Relaxed structures from a DFT study of these cases:
- Ta vacancy in Al3Ta (I4/mmm)
- Al vacancy in Al3Ta (I4/mmm)
- interstitial Al in Al3Ta (I4/mmm)
- Al on Ta's site in Al3Ta (I4/mmm)
- interstitial Ta in Al3Ta (I4/mmm)
- Ta on Al's site in Al3Ta (I4/mmm)

They can include metastable forms and reference structures, such as a clean host or a free molecule. Learned potentials proposed many of the starting structures, and made any amorphous part.

A periodic cell (Al192Ta65), relaxed in r2SCAN:
257
Lattice="0 0 -17.0105 15.3416 0 -8.5053 0 -15.3416 -8.5053" pbc="T T T"
Al 13.424 -15.301 -31.911
Al 11.496 -15.324 -29.773
Ta 13.424 -13.42 -29.772
Al 13.424 -7.907 -27.755
Al 5.755 -15.335 -27.64
Al 9.584 -15.333 -27.64
Al 13.424 -15.329 -27.639
Al 7.665 -13.424 -27.641
Al 11.501 -13.42 -27.641
Al 9.571 -11.518 -27.641
Al 13.424 -11.509 -27.644
Al 11.462 -9.624 -27.646
Al 13.424 -5.776 -26.668
Ta 3.84 -15.338 -25.516
Ta 7.671 -15.339 -25.516
Ta 11.506 -15.337 -25.516
Al 5.754 -13.422 -25.516
Al 9.583 -13.424 -25.516
Al 13.424 -13.423 -25.516
Ta 7.669 -11.504 -25.516
Ta 11.5 -11.511 -25.516
Al 9.593 -9.583 -25.516
Al 13.424 -9.612 -25.516
Ta 11.564 -7.628 -25.516
Ta 15.284 -7.628 -25.516
Ta 11.544 -3.96 -25.516
Ta 15.304 -3.96 -25.516
Al 13.424 -5.776 -24.363
Al 1.94 -15.314 -23.39
Al 5.755 -15.335 -23.391
Al 9.584 -15.333 -23.391
Al 13.424 -15.329 -23.392
Al 0.017 -13.405 -23.387
Al 3.847 -13.414 -23.388
Al 7.665 -13.424 -23.391
Al 11.501 -13.42 -23.39
Al 1.931 -11.5 -23.39
Al 5.753 -11.507 -23.39
Al 9.571 -11.518 -23.39
Al 13.424 -11.509 -23.388
Al 3.844 -9.588 -23.392
Al 7.655 -9.601 -23.39
Al 11.462 -9.624 -23.385
Al 5.754 -7.671 -23.39
Al 9.55 -7.715 -23.382
Al 7.664 -5.753 -23.386
Al 9.554 -3.802 -23.388
Al 11.461 -1.877 -23.409
Al 13.424 -7.907 -23.277
Al 11.28 -5.761 -23.273
Al 13.424 -3.629 -23.284
Al 0.01 -15.324 -21.267
Al 3.84 -15.335 -21.263
Al 7.667 -15.335 -21.263
Al 11.496 -15.324 -21.259
Ta 1.929 -13.415 -21.256
Ta 5.753 -13.421 -21.263
Ta 9.577 -13.415 -21.27
Ta 13.424 -13.42 -21.26
Al 0.01 -11.512 -21.273
Al 3.843 -11.505 -21.264
Al 7.663 -11.505 -21.262
Al 11.496 -11.512 -21.253
Ta 1.929 -9.594 -21.268
Ta 5.753 -9.589 -21.263
Ta 9.577 -9.594 -21.258
Al 3.847 -7.676 -21.273
Al 7.659 -7.676 -21.253
Ta 13.424 -5.753 -21.302
Ta 5.753 -5.749 -21.263
Al 7.662 -3.825 -21.258
Ta 9.585 -1.906 -21.267
Ta 13.424 -1.889 -21.255
Ta 13.424 -9.609 -21.238
Al 11.49 -7.686 -21.215
Ta 9.565 -5.754 -21.236
Al 11.492 -3.818 -21.225
Al 0.226 -5.761 -19.253
Al 1.922 -15.333 -19.135
Al 5.751 -15.335 -19.135
Al 9.566 -15.314 -19.136
Al 13.424 -15.301 -19.121
Al 0.005 -13.42 -19.136
Al 3.841 -13.424 -19.135
Al 7.659 -13.414 -19.138
Al 11.489 -13.405 -19.14
Al 1.935 -11.518 -19.136
Al 5.753 -11.507 -19.136
Al 9.575 -11.5 -19.137
Al 13.424 -11.506 -19.127
Al 0.044 -9.624 -19.141
Al 3.851 -9.601 -19.137
Al 7.662 -9.588 -19.134
Al 11.498 -9.592 -19.124
Al 1.956 -7.715 -19.144
Al 5.752 -7.671 -19.137
Al 9.578 -7.672 -19.125
Al 13.424 -7.668 -19.13
Al 3.842 -5.753 -19.14
Al 7.661 -5.748 -19.129
Al 11.504 -5.749 -19.13
Al 1.952 -3.802 -19.138
Al 5.751 -3.828 -19.136
Al 9.581 -3.825 -19.127
Al 13.424 -3.829 -19.135
Al 3.847 -1.901 -19.132
Al 7.667 -1.909 -19.135
Al 11.502 -1.905 -19.132
Ta 0 -15.337 -17.011
Ta 3.835 -15.339 -17.011
Ta 7.666 -15.338 -17.011
Ta 11.458 -15.273 -17.011
Al 1.923 -13.424 -17.011
Al 5.752 -13.422 -17.011
Al 9.561 -13.395 -17.011
Al 13.424 -13.409 -17.011
Ta 0.006 -11.511 -17.011
Ta 3.838 -11.504 -17.011
Ta 7.66 -11.497 -17.011
Ta 11.502 -11.496 -17.011
Al 1.913 -9.583 -17.011
Al 5.754 -9.588 -17.011
Al 9.582 -9.585 -17.011
Al 13.424 -9.584 -17.011
Ta 3.844 -7.679 -17.011
Ta 7.667 -7.667 -17.011
Ta 11.506 -7.664 -17.011
Al 1.948 -5.773 -17.011
Al 5.753 -5.749 -17.011
Al 9.585 -5.748 -17.011
Al 13.424 -5.748 -17.011
Ta 3.838 -3.827 -17.011
Ta 7.669 -3.829 -17.011
Ta 11.508 -3.83 -17.011
Al 1.893 -1.921 -17.011
Al 5.754 -1.911 -17.011
Al 9.587 -1.911 -17.011
Al 13.424 -1.911 -17.011
Al 1.922 -15.333 -14.886
Al 5.751 -15.335 -14.886
Al 9.566 -15.314 -14.885
Al 0.005 -13.42 -14.885
Al 3.841 -13.424 -14.886
Al 7.659 -13.414 -14.883
Al 11.489 -13.405 -14.881
Al 1.935 -11.518 -14.885
Al 5.753 -11.507 -14.885
Al 9.575 -11.5 -14.885
Al 13.424 -11.506 -14.894
Al 0.044 -9.624 -14.88
Al 3.851 -9.601 -14.884
Al 7.662 -9.588 -14.887
Al 11.498 -9.592 -14.897
Al 1.956 -7.715 -14.877
Al 5.752 -7.671 -14.884
Al 9.578 -7.672 -14.896
Al 13.424 -7.668 -14.891
Al 3.842 -5.753 -14.881
Al 7.661 -5.748 -14.892
Al 11.504 -5.749 -14.891
Al 1.952 -3.802 -14.883
Al 5.751 -3.828 -14.885
Al 9.581 -3.825 -14.894
Al 13.424 -3.829 -14.886
Al 0.046 -1.877 -14.904
Al 3.847 -1.901 -14.889
Al 7.667 -1.909 -14.886
Al 11.502 -1.905 -14.889
Al 0.226 -5.761 -14.768
Al 0.01 -15.324 -12.754
Al 3.84 -15.335 -12.758
Al 7.667 -15.335 -12.758
Ta 1.929 -13.415 -12.765
Ta 5.753 -13.421 -12.758
Ta 9.577 -13.415 -12.751
Al 3.843 -11.505 -12.757
Al 7.663 -11.505 -12.759
Al 11.496 -11.512 -12.768
Ta 1.929 -9.594 -12.753
Ta 5.753 -9.589 -12.758
Ta 9.577 -9.594 -12.763
Ta 13.424 -9.609 -12.783
Al 7.659 -7.676 -12.768
Al 11.49 -7.686 -12.806
Ta 9.565 -5.754 -12.785
Ta 5.753 -5.749 -12.758
Al 3.844 -3.825 -12.753
Al 7.662 -3.825 -12.763
Al 11.492 -3.818 -12.796
Ta 1.921 -1.906 -12.761
Ta 5.753 -1.91 -12.758
Ta 9.585 -1.906 -12.754
Ta 13.424 -1.889 -12.766
Al 0.01 -11.512 -12.748
Al 0.016 -7.686 -12.709
Al 3.847 -7.676 -12.748
Ta 1.941 -5.754 -12.73
Ta 13.424 -5.753 -12.719
Al 0.015 -3.818 -12.719
Al 11.28 -5.761 -10.748
Al 13.424 -3.629 -10.737
Al 1.94 -15.314 -10.631
Al 0.017 -13.405 -10.634
Al 3.847 -13.414 -10.633
Al 1.931 -11.5 -10.631
Al 5.753 -11.507 -10.631
Al 0.008 -9.592 -10.619
Al 3.844 -9.588 -10.629
Al 7.655 -9.601 -10.631
Al 1.928 -7.672 -10.619
Al 5.754 -7.671 -10.631
Al 9.55 -7.715 -10.639
Al 7.664 -5.753 -10.635
Al 0.002 -5.749 -10.625
Al 3.846 -5.748 -10.624
Al 1.925 -3.825 -10.621
Al 5.755 -3.828 -10.63
Al 9.554 -3.802 -10.633
Al 0.004 -1.905 -10.627
Al 3.84 -1.909 -10.629
Al 7.659 -1.901 -10.627
Al 11.461 -1.877 -10.612
Ta 0.048 -15.273 -8.505
Al 1.945 -13.395 -8.505
Ta 0.004 -11.496 -8.505
Ta 3.846 -11.497 -8.505
Al 1.924 -9.585 -8.505
Al 5.753 -9.588 -8.505
Ta 0 -7.664 -8.505
Ta 3.84 -7.667 -8.505
Ta 7.662 -7.679 -8.505
Al 9.558 -5.773 -8.505
Al 1.921 -5.748 -8.505
Al 5.754 -5.749 -8.505
Ta -0.002 -3.83 -8.505
Ta 3.837 -3.829 -8.505
Ta 7.669 -3.826 -8.505
Al 1.919 -1.911 -8.505
Al 5.752 -1.911 -8.505
Al 9.613 -1.921 -8.505
Ta 13.424 -1.896 -8.505
Al 0.008 -9.592 -6.392
Al 1.928 -7.672 -6.391
Al 0.002 -5.749 -6.386
Al 3.846 -5.748 -6.387
Al 1.925 -3.825 -6.389
Al 5.755 -3.828 -6.38
Al 0.004 -1.905 -6.384
Al 3.84 -1.909 -6.381
Al 7.659 -1.901 -6.384
Al 0.016 -7.686 -4.301
Ta 1.941 -5.754 -4.28
Al 0.015 -3.818 -4.291
Al 3.844 -3.825 -4.257
Ta 5.753 -1.91 -4.253
Ta 1.921 -1.906 -4.249
Al 0.046 -1.877 -2.107

A periodic cell (Al193Ta64), relaxed in r2SCAN:
257
Lattice="0 0 -17.0105 15.3416 0 -8.5053 0 -15.3416 -8.5053" pbc="T T T"
Al 13.424 -15.119 -31.783
Al 11.491 -15.326 -29.72
Ta 13.424 -13.403 -29.747
Al 5.751 -15.338 -27.643
Al 9.579 -15.335 -27.632
Al 13.424 -15.34 -27.637
Al 7.665 -13.418 -27.64
Al 11.5 -13.415 -27.632
Al 9.583 -11.501 -27.64
Al 13.424 -11.496 -27.636
Al 11.502 -9.587 -27.643
Al 13.424 -7.675 -27.645
Ta 3.838 -15.337 -25.517
Al 5.754 -13.42 -25.517
Al 9.585 -13.42 -25.517
Al 13.424 -13.42 -25.517
Ta 7.669 -11.504 -25.517
Ta 11.505 -11.503 -25.517
Al 9.584 -9.59 -25.517
Al 13.424 -9.588 -25.517
Ta 11.501 -7.673 -25.517
Al 13.424 -5.768 -25.517
Ta 15.283 -3.777 -25.517
Al 13.424 -1.918 -24.365
Al 1.952 -15.301 -23.386
Al 5.751 -15.338 -23.391
Al 9.579 -15.335 -23.403
Al 13.424 -15.34 -23.398
Al 0.041 -13.39 -23.386
Al 3.849 -13.409 -23.391
Al 7.665 -13.418 -23.394
Al 11.5 -13.415 -23.403
Al 1.932 -11.493 -23.391
Al 5.755 -11.501 -23.392
Al 9.583 -11.501 -23.394
Al 13.424 -11.496 -23.399
Al 3.841 -9.587 -23.392
Al 7.666 -9.59 -23.392
Al 11.502 -9.587 -23.391
Al 5.751 -7.676 -23.392
Al 9.574 -7.684 -23.391
Al 13.424 -7.675 -23.389
Al 7.658 -5.768 -23.391
Al 11.465 -5.787 -23.386
Al 9.555 -3.876 -23.386
Al 13.424 -4.059 -23.278
Al 11.283 -1.918 -23.278
Al 3.845 -15.334 -21.256
Al 7.661 -15.334 -21.273
Al 11.491 -15.326 -21.314
Ta 1.926 -13.415 -21.26
Ta 5.753 -13.419 -21.265
Ta 9.58 -13.415 -21.269
Ta 13.424 -13.403 -21.287
Al 0.008 -11.496 -21.256
Al 3.84 -11.502 -21.261
Al 7.667 -11.502 -21.268
Al 11.499 -11.496 -21.273
Ta 1.923 -9.589 -21.265
Ta 5.753 -9.589 -21.265
Ta 9.583 -9.589 -21.265
Ta 13.424 -9.589 -21.265
Al 3.84 -7.675 -21.268
Al 7.667 -7.675 -21.261
Al 11.499 -7.681 -21.256
Ta 1.926 -5.762 -21.269
Ta 5.753 -5.758 -21.265
Ta 9.58 -5.762 -21.26
Al 7.661 -3.843 -21.256
Ta 13.424 -1.918 -21.303
Al 0.016 -15.326 -21.215
Ta 13.424 -5.774 -21.242
Al 11.491 -3.851 -21.215
Ta 9.568 -1.918 -21.242
Al 13.424 -15.119 -19.251
Al 1.927 -15.335 -19.127
Al 5.755 -15.338 -19.138
Al 9.555 -15.301 -19.144
Al 0.006 -13.415 -19.127
Al 3.841 -13.418 -19.135
Al 7.658 -13.409 -19.138
Al 11.465 -13.39 -19.144
Al 1.923 -11.501 -19.135
Al 5.751 -11.501 -19.137
Al 9.574 -11.493 -19.138
Al 13.424 -11.502 -19.14
Al 0.004 -9.587 -19.138
Al 3.841 -9.59 -19.137
Al 7.666 -9.587 -19.137
Al 11.502 -9.59 -19.138
Al 1.932 -7.684 -19.138
Al 5.755 -7.676 -19.137
Al 9.583 -7.676 -19.135
Al 13.424 -7.681 -19.131
Al 0.041 -5.787 -19.144
Al 3.849 -5.768 -19.138
Al 7.665 -5.759 -19.135
Al 11.5 -5.762 -19.127
Al 1.952 -3.876 -19.144
Al 5.751 -3.839 -19.138
Al 9.579 -3.842 -19.127
Al 13.424 -3.837 -19.132
Al 3.84 -1.918 -19.14
Al 7.66 -1.918 -19.131
Al 11.504 -1.918 -19.132
Ta 7.668 -15.337 -17.012
Al 1.922 -13.42 -17.012
Al 5.752 -13.42 -17.012
Al 9.596 -13.431 -17.012
Al 13.424 -13.409 -17.012
Ta 0.001 -11.503 -17.012
Ta 3.837 -11.504 -17.012
Ta 7.67 -11.506 -17.012
Ta 11.501 -11.504 -17.012
Al 1.922 -9.59 -17.012
Al 5.753 -9.589 -17.012
Al 9.584 -9.588 -17.012
Al 13.424 -9.589 -17.012
Ta 0.005 -7.673 -17.012
Ta 3.836 -7.671 -17.012
Ta 7.669 -7.673 -17.012
Ta 11.505 -7.674 -17.012
Al 5.754 -5.757 -17.012
Al 9.585 -5.757 -17.012
Al 13.424 -5.757 -17.012
Al 1.911 -5.746 -17.012
Ta 3.838 -3.84 -17.012
Ta 7.668 -3.837 -17.012
Ta 11.506 -3.835 -17.012
Al 1.933 -1.918 -17.012
Al 5.752 -1.918 -17.012
Al 9.585 -1.918 -17.012
Al 13.424 -1.918 -17.012
Ta 7.668 0.001 -17.012
Ta 11.506 0 -17.012
Al 1.927 -15.335 -14.897
Al 5.755 -15.338 -14.886
Al 9.555 -15.301 -14.88
Al 0.006 -13.415 -14.897
Al 3.841 -13.418 -14.889
Al 7.658 -13.409 -14.886
Al 11.465 -13.39 -14.88
Al 1.923 -11.501 -14.889
Al 5.751 -11.501 -14.887
Al 9.574 -11.493 -14.886
Al 13.424 -11.502 -14.884
Al 0.004 -9.587 -14.886
Al 3.841 -9.59 -14.887
Al 7.666 -9.587 -14.887
Al 11.502 -9.59 -14.886
Al 1.932 -7.684 -14.886
Al 5.755 -7.676 -14.887
Al 9.583 -7.676 -14.889
Al 13.424 -7.681 -14.893
Al 0.041 -5.787 -14.88
Al 3.849 -5.768 -14.886
Al 7.665 -5.759 -14.889
Al 11.5 -5.762 -14.897
Al 1.952 -3.876 -14.88
Al 5.751 -3.839 -14.886
Al 9.579 -3.842 -14.897
Al 13.424 -3.837 -14.893
Al 3.839 -1.918 -14.884
Al 7.66 -1.918 -14.893
Al 11.504 -1.918 -14.893
Al 0.223 -1.918 -14.773
Al 0.016 -15.326 -12.809
Al 3.845 -15.334 -12.768
Al 7.661 -15.334 -12.751
Ta 1.926 -13.415 -12.764
Ta 5.753 -13.419 -12.759
Ta 9.58 -13.415 -12.755
Al 0.008 -11.496 -12.768
Al 3.84 -11.502 -12.763
Al 7.667 -11.502 -12.756
Al 11.499 -11.496 -12.751
Ta 1.923 -9.589 -12.759
Ta 5.753 -9.589 -12.759
Ta 9.583 -9.589 -12.759
Ta 13.424 -9.589 -12.759
Al 0.008 -7.681 -12.751
Al 3.84 -7.675 -12.756
Al 7.667 -7.675 -12.763
Al 11.499 -7.681 -12.768
Ta 1.926 -5.762 -12.755
Ta 5.753 -5.758 -12.759
Ta 9.58 -5.762 -12.764
Ta 13.424 -5.774 -12.782
Al 11.491 -3.851 -12.809
Al 3.845 -3.843 -12.751
Al 7.661 -3.843 -12.768
Ta 5.753 -1.918 -12.759
Ta 9.568 -1.918 -12.782
Al 0.016 -3.851 -12.71
Ta 1.938 -1.918 -12.737
Ta 13.424 -1.918 -12.721
Al 13.424 -4.058 -10.746
Al 11.283 -1.918 -10.746
Al 1.952 -15.301 -10.638
Al 0.041 -13.39 -10.638
Al 3.849 -13.409 -10.633
Al 1.932 -11.493 -10.633
Al 5.755 -11.501 -10.632
Al 0.004 -9.59 -10.633
Al 3.841 -9.587 -10.632
Al 7.666 -9.59 -10.632
Al 1.923 -7.676 -10.63
Al 5.751 -7.676 -10.632
Al 9.574 -7.684 -10.633
Al 0.006 -5.762 -10.621
Al 3.841 -5.759 -10.63
Al 7.658 -5.768 -10.633
Al 11.465 -5.787 -10.638
Al 9.555 -3.876 -10.638
Al 1.927 -3.842 -10.621
Al 5.755 -3.839 -10.633
Al 0.002 -1.918 -10.626
Al 3.846 -1.918 -10.626
Al 7.667 -1.918 -10.635
Al 13.424 -1.918 -9.659
Al 1.911 -13.431 -8.507
Ta 0.005 -11.504 -8.507
Ta 3.836 -11.506 -8.507
Al 1.922 -9.588 -8.507
Al 5.753 -9.589 -8.507
Ta 0.001 -7.674 -8.507
Ta 3.837 -7.673 -8.507
Ta 7.67 -7.671 -8.507
Al 1.922 -5.757 -8.507
Al 5.752 -5.757 -8.507
Al 9.596 -5.746 -8.507
Ta 0 -3.835 -8.507
Ta 3.838 -3.837 -8.507
Ta 7.668 -3.84 -8.507
Ta 11.565 -3.777 -8.507
Al 1.921 -1.918 -8.507
Al 5.754 -1.918 -8.507
Al 9.573 -1.918 -8.507
Ta 11.565 -0.059 -8.507
Ta 15.283 -0.059 -8.507
Ta 0 0 -8.507
Ta 3.838 0.001 -8.507
Al 0.004 -9.59 -6.381
Al 1.923 -7.676 -6.383
Al 0.006 -5.762 -6.392
Al 3.841 -5.759 -6.383
Al 1.927 -3.842 -6.392
Al 5.755 -3.839 -6.381
Al 0.002 -1.918 -6.387
Al 3.846 -1.918 -6.388
Al 7.667 -1.918 -6.379
Al 0.008 -7.681 -4.263
Al 0.016 -3.851 -4.304
Al 3.845 -3.843 -4.263
Ta 1.938 -1.918 -4.277
Ta 5.753 -1.918 -4.254
Al 0.223 -1.918 -2.241

A periodic cell (Al192Ta63), relaxed in r2SCAN:
255
Lattice="0 0 -17.0105 15.3416 0 -8.5053 0 -15.3416 -8.5053" pbc="T T T"
Ta 9.587 -13.423 -29.765
Ta 13.428 -13.428 -29.774
Ta 13.423 -9.587 -29.765
Al 7.667 -13.424 -27.642
Al 11.504 -13.426 -27.641
Al 9.588 -11.507 -27.641
Al 13.426 -11.504 -27.641
Al 11.507 -9.588 -27.641
Al 13.424 -7.667 -27.642
Al 5.746 -13.421 -25.516
Al 9.584 -13.425 -25.516
Al 13.424 -13.424 -25.516
Ta 7.669 -11.507 -25.516
Ta 11.507 -11.507 -25.516
Al 9.588 -9.588 -25.516
Al 13.425 -9.584 -25.516
Ta 11.507 -7.669 -25.516
Al 13.421 -5.746 -25.516
Al 0 -13.41 -23.378
Al 3.833 -13.417 -23.398
Al 7.667 -13.424 -23.389
Al 11.504 -13.426 -23.39
Al 1.924 -11.509 -23.398
Al 5.752 -11.507 -23.389
Al 9.588 -11.507 -23.39
Al 13.426 -11.504 -23.39
Al 3.834 -9.589 -23.389
Al 7.67 -9.589 -23.39
Al 11.507 -9.588 -23.39
Al 5.753 -7.671 -23.39
Al 9.589 -7.67 -23.39
Al 13.424 -7.667 -23.389
Al 7.671 -5.753 -23.39
Al 11.507 -5.752 -23.389
Al 9.589 -3.834 -23.389
Al 13.417 -3.833 -23.398
Al 11.509 -1.924 -23.398
Al 13.41 0 -23.378
Ta 1.913 -13.428 -21.269
Ta 5.755 -13.423 -21.26
Ta 9.587 -13.423 -21.266
Ta 13.428 -13.428 -21.258
Al 0 -11.505 -21.276
Al 3.833 -11.509 -21.267
Al 7.671 -11.505 -21.263
Al 11.509 -11.509 -21.259
Ta 1.918 -9.587 -21.26
Ta 5.752 -9.59 -21.263
Ta 9.59 -9.59 -21.264
Ta 13.423 -9.587 -21.266
Al 3.837 -7.671 -21.263
Al 7.671 -7.671 -21.263
Al 11.505 -7.671 -21.263
Ta 5.752 -5.752 -21.264
Ta 9.59 -5.752 -21.263
Ta 13.423 -5.755 -21.26
Al 7.671 -3.837 -21.263
Al 11.509 -3.833 -21.267
Ta 9.587 -1.918 -21.26
Ta 13.428 -1.913 -21.269
Al 11.505 0 -21.276
Al 0 -13.427 -19.137
Al 3.838 -13.426 -19.136
Al 7.675 -13.424 -19.137
Al 11.509 -13.417 -19.129
Al 1.916 -11.504 -19.136
Al 5.753 -11.507 -19.136
Al 9.589 -11.507 -19.137
Al 13.417 -11.509 -19.129
Al 0 -9.586 -19.137
Al 3.835 -9.588 -19.136
Al 7.671 -9.589 -19.136
Al 11.507 -9.589 -19.137
Al 1.918 -7.667 -19.137
Al 5.753 -7.67 -19.136
Al 9.589 -7.671 -19.136
Al 13.424 -7.675 -19.137
Al 3.834 -5.752 -19.137
Al 7.67 -5.753 -19.136
Al 11.507 -5.753 -19.136
Al 0 -5.745 -19.144
Al 1.924 -3.833 -19.129
Al 5.752 -3.834 -19.137
Al 9.588 -3.835 -19.136
Al 13.426 -3.838 -19.136
Al 3.833 -1.924 -19.129
Al 7.667 -1.918 -19.137
Al 11.504 -1.916 -19.136
Al 5.745 0 -19.144
Al 9.586 0 -19.137
Al 13.427 0 -19.137
Al 13.511 -13.511 -17.011
Al 1.918 -13.424 -17.011
Al 5.758 -13.425 -17.011
Al 9.596 -13.421 -17.011
Ta 0 -11.505 -17.011
Ta 3.834 -11.507 -17.011
Ta 7.672 -11.507 -17.011
Ta 11.515 -11.515 -17.011
Al 1.917 -9.584 -17.011
Al 5.753 -9.588 -17.011
Al 9.593 -9.593 -17.011
Al 13.421 -9.596 -17.011
Ta 0 -7.655 -17.011
Ta 3.834 -7.669 -17.011
Ta 7.671 -7.671 -17.011
Ta 11.507 -7.672 -17.011
Al 9.588 -5.753 -17.011
Al 13.425 -5.758 -17.011
Al 1.92 -5.746 -17.011
Al 5.748 -5.748 -17.011
Ta 0 -3.816 -17.011
Ta 3.827 -3.827 -17.011
Ta 7.669 -3.834 -17.011
Ta 11.507 -3.834 -17.011
Al 5.746 -1.92 -17.011
Al 9.584 -1.917 -17.011
Al 13.424 -1.918 -17.011
Al 1.831 -1.831 -17.011
Ta 3.816 0 -17.011
Ta 7.655 0 -17.011
Ta 11.505 0 -17.011
Al 0 -13.427 -14.884
Al 3.838 -13.426 -14.885
Al 7.675 -13.424 -14.884
Al 11.509 -13.417 -14.892
Al 1.916 -11.504 -14.885
Al 5.753 -11.507 -14.885
Al 9.589 -11.507 -14.884
Al 13.417 -11.509 -14.892
Al 0 -9.586 -14.884
Al 3.835 -9.588 -14.885
Al 7.671 -9.589 -14.885
Al 11.507 -9.589 -14.884
Al 1.918 -7.667 -14.884
Al 5.753 -7.67 -14.885
Al 9.589 -7.671 -14.885
Al 13.424 -7.675 -14.884
Al 3.834 -5.752 -14.884
Al 7.67 -5.753 -14.885
Al 11.507 -5.753 -14.885
Al 0 -5.745 -14.877
Al 1.924 -3.833 -14.892
Al 5.752 -3.834 -14.884
Al 9.588 -3.835 -14.885
Al 13.426 -3.838 -14.885
Al 0 -1.932 -14.873
Al 3.833 -1.924 -14.892
Al 7.667 -1.918 -14.884
Al 11.504 -1.916 -14.885
Al 1.932 0 -14.873
Al 5.745 0 -14.877
Al 9.586 0 -14.884
Al 13.427 0 -14.884
Ta 1.913 -13.428 -12.752
Ta 5.755 -13.423 -12.761
Al 3.833 -11.509 -12.754
Al 7.671 -11.505 -12.758
Al 11.509 -11.509 -12.762
Ta 1.918 -9.587 -12.761
Ta 5.752 -9.59 -12.758
Ta 9.59 -9.59 -12.757
Al 0 -7.671 -12.758
Al 3.837 -7.671 -12.758
Al 7.671 -7.671 -12.758
Al 11.505 -7.671 -12.758
Ta 1.918 -5.755 -12.755
Ta 5.752 -5.752 -12.757
Ta 9.59 -5.752 -12.758
Ta 13.423 -5.755 -12.761
Al 0 -3.837 -12.771
Al 3.833 -3.833 -12.762
Al 7.671 -3.837 -12.758
Al 11.509 -3.833 -12.754
Ta 1.913 -1.913 -12.763
Ta 5.755 -1.918 -12.755
Ta 9.587 -1.918 -12.761
Ta 13.428 -1.913 -12.752
Al 0 0 -12.834
Al 3.837 0 -12.771
Al 7.671 0 -12.758
Al 0 -11.505 -12.745
Al 11.505 0 -12.745
Al 0 -13.41 -10.643
Al 3.833 -13.417 -10.623
Al 1.924 -11.509 -10.623
Al 5.752 -11.507 -10.632
Al 0 -9.597 -10.639
Al 3.834 -9.589 -10.632
Al 7.67 -9.589 -10.631
Al 1.918 -7.675 -10.632
Al 5.753 -7.671 -10.631
Al 9.589 -7.67 -10.631
Al 0 -5.756 -10.631
Al 3.835 -5.753 -10.631
Al 7.671 -5.753 -10.631
Al 11.507 -5.752 -10.632
Al 1.916 -3.838 -10.631
Al 5.753 -3.835 -10.631
Al 9.589 -3.834 -10.632
Al 13.417 -3.833 -10.623
Al 0 -1.914 -10.632
Al 3.838 -1.916 -10.631
Al 7.675 -1.918 -10.632
Al 11.509 -1.924 -10.623
Al 1.914 0 -10.632
Al 5.756 0 -10.631
Al 9.597 0 -10.639
Al 13.41 0 -10.643
Al 1.831 -13.511 -8.505
Ta 0 -11.525 -8.505
Ta 3.827 -11.515 -8.505
Al 1.92 -9.596 -8.505
Al 5.748 -9.593 -8.505
Ta 0 -7.686 -8.505
Ta 3.834 -7.672 -8.505
Ta 7.671 -7.671 -8.505
Al 1.917 -5.758 -8.505
Al 5.753 -5.753 -8.505
Al 9.593 -5.748 -8.505
Ta 0 -3.836 -8.505
Ta 3.834 -3.834 -8.505
Ta 7.672 -3.834 -8.505
Ta 11.515 -3.827 -8.505
Al 1.918 -1.918 -8.505
Al 5.758 -1.917 -8.505
Al 9.596 -1.92 -8.505
Al 13.511 -1.831 -8.505
Ta 0 0 -8.505
Ta 3.836 0 -8.505
Ta 7.686 0 -8.505
Ta 11.525 0 -8.505
Al 0 -9.597 -6.372
Al 1.918 -7.675 -6.379
Al 0 -5.756 -6.379
Al 3.835 -5.753 -6.38
Al 1.916 -3.838 -6.38
Al 5.753 -3.835 -6.38
Al 0 -1.914 -6.379
Al 3.838 -1.916 -6.38
Al 7.675 -1.918 -6.379
Al 1.914 0 -6.379
Al 5.756 0 -6.379
Al 9.597 0 -6.372
Al 0 -7.671 -4.253
Ta 1.918 -5.755 -4.256
Ta 5.755 -1.918 -4.256
Al 7.671 0 -4.253
Al 0 -3.837 -4.239
Al 3.833 -3.833 -4.249
Ta 1.913 -1.913 -4.247
Al 0 0 -4.176
Al 3.837 0 -4.239
Al 0 -1.932 -2.137
Al 1.932 0 -2.137
